Computed properties of Ba4Al4P4ON (Cmmm)

This crystal was modelled from Ba2Sc2P2O (I4/mmm; itself a constructed crystal) by replacing Sc by Al, then replacing 50% of the O by N in an ordered pattern.

r2SCAN: meta-GGA DFT (VASP), gave the structure
PBEsol: plane-wave DFT (VASP), relaxed for itself
SevenNet-0: machine-learned potential, relaxed for itself

Computing times, on virtual CPUs of a shared Intel Xeon server
Method | k-points | One run
r2SCAN (VASP) | 6×6×6 | 2.8 min on 12 CPUs
PBEsol (VASP) | 6×6×6 | 4.9 min on 4 CPUs
r2SCAN-L (VASP) | 6×6×6 | 16 min on 16 CPUs
SevenNet-0 | n/a | under 1 s on 1 CPU
One run is the wall time to compute the 14-atom cell from scratch, at fixed geometry with those k-points, plus any analysis of its bands, orbitals and charges, which differs between methods.

The formation energy's elemental references include orthorhombic P. The density of states is a broadened average over interpolated bands, and can be 20% or more from the value at the Fermi level itself.

The crystal is orthorhombic (Cmmm). Its primitive cell in fractional coordinates:
a, b, c = 5.67, 5.67, 11.044 Å; α, β, γ = 75.12°, 90°, 90°
N 0 0 0
O 0.5 0.5 0
P 0 0.5764 0.8472
P 0.5 0.0764 0.8473
P 0.5 0.9236 0.1527
P 0 0.4236 0.1528
Al 0.7563 0.2436 0
Al 0.2437 0.7564 0
Al 0.2437 0.2436 0
Al 0.7563 0.7564 0
Ba 0 0.8573 0.2855
Ba 0.5 0.3562 0.2877
Ba 0.5 0.6438 0.7123
Ba 0 0.1427 0.7145

Property | Method and value
Formation energy (eV/atom) | r2SCAN gives −1.134, PBEsol gives −1.057, SevenNet-0 gives −0.979
Volume per atom (Å³) | r2SCAN gives 24.51, PBEsol gives 23.80, SevenNet-0 gives 25.07
Density of states within 0.4 eV of E_F (states/eV per atom) | r2SCAN gives 0.31, PBEsol gives 0.39

It has no band gap in r2SCAN.

At 0 K, SevenNet-0 finds it unstable, with imaginary vibration at the zone centre (down to 253i cm⁻¹). Its r2SCAN energy of mixing from Ba2Al2P2O and Ba2Al2P2N in the I4/mmm structure is −13 meV/atom.